Relaxed surfaces of MnCo2As (Fm-3m)

Miller indices refer to the conventional cell with roughly a = 5.8 Å. A slab's termination, or an adsorbate's site, needn't be the most stable one. Unless it was free, the lattice is the bulk crystal's, which may come from another functional.

A (110) slab (6 As, 12 Co and 6 Mn atoms, net moment 36.1 μB), relaxed in r2SCAN:
24
Lattice="4.0561 0 0 0 5.7362 0 0 0 24.4203" pbc="T T F"
Mn 0 0 7.046
As 0 2.868 7.134
Co 2.028 1.497 7.243
Co 2.028 4.24 7.243
As 2.028 0 9.117
Co 0 1.43 9.188
Mn 2.028 2.868 9.224
Co 0 4.306 9.188
Mn 0 0 11.189
Co 2.028 1.425 11.216
As 0 2.868 11.198
Co 2.028 4.311 11.216
As 2.028 0 13.222
Co 0 1.443 13.204
Mn 2.028 2.868 13.231
Co 0 4.293 13.204
Mn 0 0 15.196
Co 2.028 1.438 15.233
Co 2.028 4.298 15.233
As 0 2.868 15.303
Co 0 1.371 17.178
Co 0 4.365 17.178
As 2.028 0 17.286
Mn 2.028 2.868 17.374

A (100) slab (8 As, 16 Co and 8 Mn atoms, net moment 51.4 μB), relaxed in r2SCAN:
32
Lattice="4.0561 0 0 0 8.1122 0 0 0 25.7524" pbc="T T F"
As 0 8.103 6.24
Co 2.028 8.107 7.267
Mn 2.028 2.077 8.49
Mn 2.028 6.026 8.492
Co 0 8.108 8.58
As 0 4.052 8.678
Co 0 2.006 10.02
Co 0 6.098 10.021
Co 2.028 8.109 9.977
Co 2.028 4.051 10.071
As 2.028 2.017 11.441
Mn 0 8.107 11.414
Mn 0 4.055 11.458
As 2.028 6.092 11.452
Co 0 2.023 12.871
Co 2.028 4.061 12.882
Co 0 6.088 12.879
Co 2.028 8.109 12.873
Mn 2.028 2.029 14.295
As 0 4.068 14.312
Mn 2.028 6.089 14.339
As 0 8.104 14.3
Co 0 2.033 15.681
Co 2.028 4.078 15.732
Co 2.028 8.098 15.731
Co 0 6.088 15.776
As 2.028 2.032 17.074
Co 2.028 6.088 17.172
Mn 0 0.058 17.26
Mn 0 4.007 17.263
Co 0 6.09 18.486
As 2.028 6.093 19.512

A (331) slab (16 As, 32 Co and 16 Mn atoms, net moment 97.5 μB), relaxed in r2SCAN:
64
Lattice="8.1122 0 0 2.0281 8.8401 0 0 0 24.8078" pbc="T T F"
As 4.057 2.717 7.269
Co 2.095 1.351 7.548
Co 6.02 1.354 7.554
Mn 6.085 8.744 7.795
Mn 2.028 8.78 7.79
Co 4.05 7.374 8.242
Co 8.117 7.4 8.273
As 2.019 6.043 8.45
As 6.092 6.052 8.467
Co 4.057 4.684 8.798
Co 8.111 4.754 8.867
Mn 2.011 3.304 9.016
Mn 6.1 3.303 9.028
Co 8.112 1.878 9.374
Co 4.055 1.848 9.522
As 2.021 0.463 9.763
As 6.091 0.467 9.769
Co 2.036 7.9 10.139
Co 6.077 7.903 10.156
Mn 4.058 6.495 10.465
Mn 8.111 6.524 10.502
Co 2.03 5.116 10.768
Co 6.083 5.112 10.786
As 8.11 3.699 11.039
As 4.059 3.723 11.077
Co 2.031 2.34 11.394
Co 6.081 2.344 11.407
Mn 8.113 0.96 11.716
Mn 4.056 0.941 11.774
Co 4.052 8.392 12.065
Co 8.117 8.417 12.074
As 2.028 6.981 12.399
As 6.084 6.977 12.409
Co 8.108 5.541 12.734
Co 4.06 5.566 12.743
Mn 2.029 4.177 13.034
Mn 6.083 4.158 13.092
Co 4.053 2.778 13.414
Co 8.115 2.774 13.4
As 2.026 1.395 13.73
As 6.086 1.418 13.769
Co 0.002 0.006 14.022
Co 4.054 0.002 14.039
Mn 8.113 7.434 14.306
Mn 4.055 7.463 14.343
Co 2.035 6.055 14.652
Co 6.076 6.059 14.668
As 4.064 4.655 15.045
As 8.106 4.651 15.039
Co 2.029 3.27 15.286
Co 6.084 3.24 15.434
Mn 4.073 1.814 15.792
Mn 8.096 1.815 15.78
Co 6.085 0.363 15.941
Co 2.027 0.434 16.009
As 2.02 7.906 16.341
As 6.093 7.916 16.358
Co 8.107 6.559 16.535
Co 4.063 6.584 16.566
Mn 2.028 5.214 17.013
Mn 6.084 5.178 17.018
Co 3.989 3.767 17.26
Co 8.177 3.764 17.253
As 2.027 2.401 17.539

A (111) slab (8 As, 16 Co and 8 Mn atoms, net moment 48 μB), relaxed in r2SCAN:
32
Lattice="4.0561 0 0 0 7.0254 0 0 0 27.5272" pbc="T T F"
As 0 2.278 7.302
Co 0 4.598 8.025
Co 2.028 1.251 8.053
Mn 0 7.018 8.735
Mn 2.028 3.546 8.814
Co 2.028 5.871 9.592
Co 0 2.338 9.726
As 2.028 1.156 10.445
As 0 4.704 10.432
Co 0 0.003 11.28
Co 2.028 3.509 11.309
Mn 0 2.343 12.142
Mn 2.028 5.854 12.092
Co 2.028 1.168 12.932
Co 0 4.688 12.936
As 2.028 3.521 13.771
As 0 7.017 13.756
Co 0 2.345 14.595
Co 2.028 5.85 14.592
Mn 2.028 1.17 15.386
Mn 0 4.684 15.436
Co 0 0.003 16.218
Co 2.028 3.51 16.248
As 0 2.357 17.082
As 2.028 5.834 17.095
Co 2.028 1.175 17.801
Co 0 4.667 17.935
Mn 0 6.992 18.713
Mn 2.028 3.52 18.792
Co 0 2.261 19.474
Co 2.028 5.94 19.503
As 2.028 1.235 20.226
